Relaxed surfaces of KSc21Te32 (P2/m)

Miller indices refer to the conventional cell with roughly a = 7.2 Å, b = 16.6 Å, c = 13.8 Å, beta = 100.0°. A slab's termination, or an adsorbate's site, needn't be the most stable one. Unless it was free, the lattice is the bulk crystal's, which may come from another functional.

A (100) slab (2 K, 42 Sc and 64 Te atoms), relaxed in r2SCAN+rVV10 with the first 46 atoms held:
108
Lattice="13.6845 0 0 0 16.6167 0 0 0 29.8907" pbc="T T F"
Sc 3.821 4.261 12.148
Sc 3.821 12.355 12.148
Sc 10.696 6.238 12.219
Sc 10.696 10.378 12.219
Sc 3.82 0 12.293
Te 8.73 0 13.085
Te 1.99 2.26 13.055
Te 1.886 6.242 13.144
Te 8.714 8.308 13.114
Te 1.886 10.375 13.144
Te 1.99 14.357 13.055
Te 8.725 4.193 13.218
Te 8.725 12.423 13.218
K 0 0 14.022
Sc 6.842 2.057 14.022
Sc 0 4.228 14.022
Sc 6.842 6.172 14.022
Sc 0 8.308 14.022
Sc 6.842 10.445 14.022
Sc 0 12.389 14.022
Sc 6.842 14.56 14.022
Te 4.96 4.193 14.827
Te 4.96 12.423 14.827
Te 11.798 6.242 14.901
Te 4.97 8.308 14.931
Te 11.798 10.375 14.901
Te 4.955 0 14.96
Te 11.694 2.26 14.99
Te 11.694 14.357 14.99
Sc 9.865 0 15.752
Sc 2.989 6.238 15.826
Sc 2.989 10.378 15.826
Sc 9.864 4.261 15.897
Sc 9.864 12.355 15.897
Te 1.226 8.308 16.627
Te 8.027 2.056 16.673
Te 1.232 4.146 16.667
Te 8.01 6.258 16.723
Te 8.01 10.359 16.723
Te 1.232 12.471 16.667
Te 8.027 14.561 16.673
Te 1.228 0 16.927
Sc 6.165 0 17.598
Sc 13.007 2.06 17.598
Sc 6.165 8.308 17.598
Sc 13.007 14.557 17.598
Te 12.809 2.303 7.83
Te 12.809 14.314 7.83
Te 5.951 8.308 7.918
Sc 11.224 0 8.682
Te 8.949 1.867 9.031
Te 8.949 14.75 9.031
Sc 4.056 6.547 9.179
Sc 4.056 10.07 9.179
Sc 10.882 3.782 9.251
Sc 10.882 12.835 9.251
Te 2.024 8.308 9.386
Te 2.735 4.122 9.495
Te 2.735 12.495 9.495
Te 9.502 6.199 9.57
Te 9.502 10.418 9.57
Te 2.61 0 9.656
Sc 0.744 2.062 10.269
Sc 7.653 8.308 10.252
Sc 0.744 14.554 10.269
Sc 7.526 0 10.588
Te 12.51 0 11.119
Te 5.661 2.05 11.388
Te 12.535 4.145 11.441
Te 5.758 6.265 11.399
Te 5.758 10.352 11.399
Te 12.535 12.472 11.441
Te 5.661 14.567 11.388
Te 12.473 8.308 11.465
Te 11.151 0 18.309
Te 4.177 2.036 18.403
Te 4.309 6.21 18.398
Te 10.926 8.308 18.411
Te 4.309 10.407 18.398
Te 4.177 14.58 18.403
Te 11.033 4.084 18.504
Te 11.033 12.533 18.504
Sc 2.405 4.217 19.357
Sc 9.309 6.177 19.44
Sc 9.309 10.44 19.44
Sc 2.405 12.4 19.357
Sc 2.391 0 19.529
Te 7.37 0 20.263
Te 0.838 6.429 20.335
Te 0.838 10.188 20.335
Te 0.46 2.198 20.391
Te 0.46 14.419 20.391
Te 7.633 3.99 20.526
Te 7.237 8.308 20.462
Te 7.633 12.627 20.526
Sc 12.599 4.581 20.697
Sc 5.666 5.815 20.748
Sc 5.666 10.801 20.748
Sc 12.599 12.036 20.697
Sc 12.353 8.308 20.778
Sc 5.432 2.031 20.902
Sc 5.432 14.586 20.902
K 10.646 0 21.534
Te 3.803 4.198 21.962
Te 10.754 6.21 21.993
Te 10.754 10.406 21.993
Te 3.803 12.419 21.962
Te 3.772 0 22.071

A (12-3) slab (3 K, 63 Sc and 96 Te atoms), relaxed in r2SCAN+rVV10 with the first 68 atoms held:
162
Lattice="21.8923 0 0 9.4671 19.9589 0 0 0 28.6319" pbc="T T F"
Sc 12.49 0.916 12.326
Te 11.023 3.426 12.422
Sc 9.403 5.854 12.422
Te 18.851 8.481 12.442
Sc 17.386 10.997 12.422
Te 15.744 13.398 12.414
Te 23.525 18.423 12.407
Te 22.019 3.334 12.503
Te 7.908 8.359 12.496
Sc 6.266 10.76 12.489
Te 26.693 13.276 12.468
Sc 14.249 15.903 12.488
Te 12.629 18.331 12.489
Sc 1.695 0.882 12.585
Sc 5.605 6.868 13.3
Te 22.789 14.354 13.338
Sc 19.6 1.871 13.376
Te 18.066 4.336 13.373
Te 7.099 4.385 13.38
Te 25.868 9.34 13.409
Te 15.132 9.501 13.351
Sc 13.39 11.852 13.378
Sc 24.394 11.888 13.412
Te 19.69 19.325 13.381
Te 30.599 19.364 13.379
Sc 21.189 16.845 13.465
Te 11.95 14.392 13.584
Te 17.282 0.33 14.338
Sc 15.772 2.803 14.288
Te 3.21 5.37 14.317
K 12.612 7.852 14.316
Sc 23.559 7.852 14.316
Te 22.014 10.333 14.315
Te 10.972 10.545 14.255
Sc 9.453 12.9 14.344
Te 7.943 15.373 14.294
Te 18.887 15.4 14.269
Sc 17.346 17.831 14.316
Sc 28.292 17.831 14.316
Te 6.338 0.303 14.363
Te 14.253 5.159 14.377
Te 13.275 1.312 15.048
Sc 22.723 3.815 15.22
Te 21.249 6.363 15.223
Sc 13.503 18.817 15.167
Te 2.436 1.349 15.294
Sc 11.835 3.852 15.254
Te 10.092 6.203 15.281
Sc 19.619 8.835 15.332
Te 18.126 11.319 15.252
Te 7.159 11.368 15.259
Sc 27.517 13.833 15.255
Te 15.002 16.337 15.25
Te 25.985 16.299 15.253
Sc 23.53 14.821 16.047
Sc 18.959 4.943 16.143
Te 17.316 7.344 16.136
Te 25.098 12.37 16.129
Te 22.063 17.332 16.143
Sc 20.443 19.759 16.143
Te 9.481 2.306 16.218
Te 20.424 2.427 16.164
Sc 7.838 4.707 16.21
Te 6.374 7.223 16.19
Sc 15.822 9.85 16.21
Te 14.202 12.277 16.21
Te 11.167 17.239 16.225
Sc 12.734 14.788 16.306
Te 17.123 18.541 7.283
Te 5.245 3.523 7.719
Sc 6.379 0.977 7.803
Te 13.311 19.662 7.94
Te 23.352 4.648 8.724
Te 20.394 8.911 8.733
Te 24.99 18.949 8.787
Sc 2.949 2.27 8.952
Te 18.878 5.206 8.959
Sc 15.333 18.109 9.305
Sc 21.303 6.369 9.483
Te 9.227 16.839 9.5
Te 11.569 0.633 9.556
K 10.768 13.882 9.624
Te 13.57 15.91 9.594
Te 8.702 4.921 9.666
Te 16.389 10.199 9.683
Sc 11.626 18.101 9.809
Sc 22.611 18.312 9.799
Te 0.733 0.649 9.855
Sc 17.872 7.811 9.867
Sc 9.565 2.367 10.369
Te 7.121 1.02 10.513
Te 18.74 1.474 10.524
Sc 6.167 3.907 10.484
Te 15.523 6.305 10.518
Te 20.598 16.194 10.471
Te 4.76 6.376 10.631
Te 12.636 11.229 10.614
Te 23.468 11.466 10.571
Sc 29.746 18.96 10.722
Sc 17.131 3.95 10.795
Sc 14.16 8.783 10.778
Sc 21.851 13.661 10.908
Te 19.46 12.308 10.952
Te 11.556 7.413 11.129
Sc 21.184 9.837 11.311
Sc 25.969 19.748 11.375
Te 14.918 2.33 11.514
Sc 2.41 4.997 11.47
Te 8.516 12.182 11.516
Te 27.573 17.383 11.543
Te 3.872 2.496 11.599
Te 22.803 7.458 11.582
Te 16.733 17.242 11.58
Sc 10.298 9.931 11.656
Sc 18.185 14.812 11.705
Sc 7.04 0.891 16.927
Sc 14.926 5.773 16.976
Te 21.353 13.208 17.033
Te 16.709 3.521 17.116
Te 24.314 8.246 17.05
Te 10.307 13.374 17.118
Te 29.011 18.279 17.089
Te 17.959 18.42 17.052
Sc 22.815 10.706 17.162
Sc 4.041 5.866 17.321
Sc 8.723 15.915 17.257
Te 13.669 8.291 17.503
Sc 3.374 2.043 17.724
Te 5.765 3.395 17.68
Sc 8.094 11.754 17.837
Sc 11.065 6.92 17.854
Sc 26.838 16.703 17.909
Te 12.589 4.474 18.018
Te 20.464 9.327 18.001
Te 23.649 4.237 18.061
Te 9.702 9.399 18.114
Sc 19.058 11.796 18.148
Te 28.377 14.23 18.108
Te 18.104 14.684 18.119
Te 14.094 19.468 18.161
Sc 15.66 13.337 18.263
Sc 7.353 7.892 18.765
Te 24.491 15.055 18.777
Sc 12.081 17.351 18.833
Sc 23.066 17.561 18.823
Te 8.836 5.504 18.949
K 14.457 1.821 19.008
Te 16.523 10.783 18.965
Te 21.122 19.752 19.038
Sc 25.814 9.334 19.149
Te 13.656 15.07 19.076
Te 25.465 18.823 19.132
Sc 19.359 17.553 19.327
Te 6.346 10.497 19.673
Sc 22.276 13.433 19.679
Te 9.702 16.713 19.845
Te 4.831 6.792 19.899
Te 23.765 11.055 19.908
Te 21.381 16 20.692
Sc 18.846 14.727 20.829
Te 19.98 12.181 20.912
Te 17.569 17.122 21.349

A (110) slab (2 K, 42 Sc and 64 Te atoms), relaxed in r2SCAN+rVV10 with the first 49 atoms held:
108
Lattice="13.6845 0 0 1.3547 18.09 0 0 0 30.3482" pbc="T T F"
Sc 11.218 6 11.976
Te 12.456 1.148 12.471
Te 2.586 5.589 12.638
Sc 0.677 3.305 12.669
Sc 4.343 7.844 12.693
Te 6.325 10.099 12.689
Sc 8.197 12.421 12.699
Te 10.08 14.556 12.743
Te 3.345 16.397 13.357
Te 5.657 2.936 13.517
Te 9.364 7.507 13.525
Te 13.153 12.009 13.478
Sc 1.355 14.206 13.467
Sc 3.82 0.683 13.55
Te 2.581 9.429 14.247
Te 6.314 13.92 14.22
Te 8.73 0.371 14.278
Te 12.453 4.853 14.348
Sc 4.343 11.647 14.329
Sc 8.197 16.201 14.326
K 0 0 15.139
Te 1.99 2.458 15.143
Sc 3.821 4.655 15.102
Te 5.675 6.816 15.132
Sc 7.52 9.045 15.139
Te 9.364 11.274 15.146
Te 13.049 15.632 15.134
Sc 11.218 13.435 15.176
Sc 10.696 6.443 15.948
Te 2.586 13.237 15.929
Sc 6.842 1.889 15.952
Te 12.459 8.661 16.03
Te 6.31 17.719 16
Te 8.725 4.17 16.058
Sc 11.219 17.406 16.727
Sc 13.684 3.884 16.81
Te 1.886 6.081 16.799
Te 5.675 10.583 16.753
Te 9.382 15.154 16.761
Te 11.694 1.693 16.92
Te 4.96 3.534 17.535
Sc 6.842 5.669 17.578
Te 8.714 7.991 17.589
Sc 10.696 10.246 17.585
Te 12.453 12.501 17.639
Sc 14.362 14.785 17.609
Te 2.583 16.942 17.807
Sc 3.821 12.09 18.301
Te 8.027 0.84 18.386
Te 13.718 7.663 7.761
K 1.526 2.86 7.935
Te 3.498 5.603 8.196
Te 7.239 9.635 8.419
Te 12.782 0.244 8.548
Te 10.738 14.064 8.533
Sc 5.166 7.621 8.944
Sc 8.744 11.965 8.939
Sc 12.096 16.443 9.282
Te 10.15 6.996 9.537
Te 13.783 11.407 9.462
Sc 12.22 8.982 9.588
Te 8.927 0.373 9.725
Sc 1.47 6.677 9.912
Sc 11.199 2.166 10.23
Te 6.916 13.447 10.231
Te 13.098 4.396 10.261
Te 3.221 9.047 10.261
Sc 8.238 8.464 10.958
Sc 12.038 12.986 10.964
Te 13.916 15.254 11.011
Sc 1.867 17.715 11.034
Te 2.528 1.615 11.091
Te 6.328 6.387 11.09
Te 10.093 10.805 11.083
Te 9.337 3.7 11.699
Sc 1.312 10.428 11.881
Te 3.242 12.75 11.855
Sc 5.251 14.875 11.906
Te 7.004 17.272 11.876
Sc 7.643 1.514 11.998
Te 13.341 8.051 11.965
Te 1.956 9.851 18.168
Te 5.768 14.293 18.173
Te 11.782 5.382 18.423
Sc 7.588 16.674 18.392
Sc 9.711 3.335 18.47
Sc 13.61 7.645 18.453
Sc 13.126 0.553 18.987
Sc 2.979 5.087 19.129
Sc 6.73 9.518 19.085
Te 12.584 16.531 19.178
Te 1.147 2.773 19.29
Te 5.084 7.154 19.519
Te 8.773 11.433 19.528
Sc 13.894 11.208 19.933
Sc 3.999 15.626 19.888
Te 8.02 4.693 20.025
Te 11.873 9.239 20.017
Te 1.955 13.637 19.964
Te 5.611 18.062 20.086
Sc 6.902 13.192 20.524
Sc 2.949 8.876 20.635
Te 8.864 15.367 20.737
Te 1.31 6.565 20.814
Te 5.012 11.032 20.774
Sc 6.832 16.601 22.007
Te 1.388 10.427 22.287
Te 5.068 14.609 22.423
